Relaxed structures from a DFT study of Mg on Ta's site in TaC (Fm-3m)

They can include metastable forms and reference structures, such as a clean host or a free molecule. Learned potentials proposed many of the starting structures, and made any amorphous part.

A periodic cell (C64MgTa63), relaxed in PBEsol:
128
Lattice="0 8.8778 8.8778 8.8778 0 8.8778 8.8778 8.8778 0" pbc="T T T"
Ta 2.202 0.001 2.204
C 2.218 2.222 2.22
Ta 4.438 2.221 2.219
C 4.437 4.44 2.217
Ta 6.656 4.439 2.219
C 6.655 6.659 2.22
Ta 8.876 6.675 2.204
C 8.876 8.879 2.233
Ta 4.437 0.001 4.438
C 4.437 2.219 4.438
Ta 6.657 2.221 4.437
C 2.215 4.44 4.438
Ta 4.437 4.44 4.438
C 6.658 4.44 4.438
Ta 8.876 4.44 4.438
C 4.437 6.662 4.438
Ta 6.656 6.66 4.439
C 8.876 6.663 4.436
Ta 11.095 6.66 4.44
C 6.66 8.879 4.436
C 11.092 8.879 4.436
C 8.876 11.095 4.436
Ta 11.095 11.099 4.439
Ta 8.876 8.88 4.458
Ta 6.671 0.001 6.673
C 6.655 2.222 6.657
Ta 8.876 2.206 6.673
C 4.437 4.44 6.659
Ta 6.657 4.442 6.658
C 8.876 4.438 6.661
Ta 11.095 4.442 6.658
C 2.218 6.659 6.657
Ta 4.438 6.66 6.658
C 6.656 6.659 6.657
Ta 8.876 6.66 6.658
C 11.096 6.659 6.657
Ta 13.314 6.66 6.658
C 4.434 8.879 6.661
Ta 6.657 8.879 6.658
C 8.876 8.879 6.672
Ta 11.095 8.879 6.658
C 13.317 8.879 6.661
C 6.655 11.099 6.657
Ta 8.876 11.098 6.658
C 11.096 11.099 6.657
Ta 13.313 11.099 6.658
C 8.876 13.321 6.661
Ta 11.095 13.317 6.658
Mg 8.876 0.002 8.877
Ta 6.671 2.206 8.877
C 8.876 2.235 8.877
Ta 11.08 2.206 8.877
Ta 4.437 4.44 8.877
C 6.66 4.438 8.877
C 11.092 4.438 8.877
Ta 13.315 4.44 8.877
Ta 8.876 4.459 8.877
Ta 2.202 6.675 8.877
C 4.434 6.663 8.877
Ta 6.657 6.66 8.877
C 8.876 6.674 8.877
Ta 11.095 6.66 8.877
C 13.317 6.663 8.877
Ta 15.549 6.675 8.877
C 2.231 8.879 8.877
Ta 4.456 8.879 8.877
C 6.67 8.879 8.877
Ta 8.876 8.879 8.877
C 11.081 8.879 8.877
Ta 13.296 8.88 8.877
C 15.52 8.879 8.877
C 4.434 11.095 8.877
Ta 6.657 11.098 8.877
C 8.876 11.085 8.877
Ta 11.095 11.099 8.877
C 13.317 11.095 8.877
C 6.66 13.321 8.877
Ta 8.876 13.299 8.877
C 11.092 13.321 8.877
C 8.876 15.524 8.877
Ta 8.876 2.206 11.081
Ta 6.656 4.441 11.097
C 8.876 4.438 11.093
Ta 11.095 4.442 11.097
Ta 4.438 6.66 11.096
C 6.656 6.659 11.097
Ta 8.876 6.66 11.096
C 11.096 6.659 11.097
Ta 13.313 6.66 11.096
C 4.434 8.879 11.093
Ta 6.657 8.879 11.096
C 8.876 8.879 11.083
Ta 11.095 8.879 11.097
C 13.317 8.879 11.093
Ta 15.549 8.879 11.082
C 6.656 11.099 11.097
Ta 8.876 11.099 11.096
C 11.096 11.099 11.097
Ta 13.313 11.098 11.096
C 15.533 11.1 11.098
C 8.876 13.321 11.093
Ta 11.095 13.317 11.096
C 13.315 13.318 11.095
C 11.096 15.537 11.098
Ta 8.876 4.44 13.316
Ta 6.656 6.66 13.315
C 8.876 6.663 13.319
Ta 11.095 6.66 13.315
C 6.66 8.879 13.319
Ta 8.876 8.88 13.297
C 11.092 8.879 13.319
Ta 13.315 8.879 13.316
C 8.876 11.095 13.319
Ta 11.095 11.099 13.315
C 13.315 11.097 13.316
Ta 15.534 11.099 13.317
C 11.093 13.318 13.316
Ta 13.315 13.318 13.316
C 15.536 13.318 13.316
C 13.315 15.539 13.316
C 8.876 8.879 15.522
C 11.096 11.1 15.535
Ta 13.316 11.098 15.536
C 13.315 13.318 15.537
Ta 15.535 13.317 15.536
C 15.533 15.537 15.535
Ta 8.876 6.675 15.551
Ta 11.08 8.879 15.551
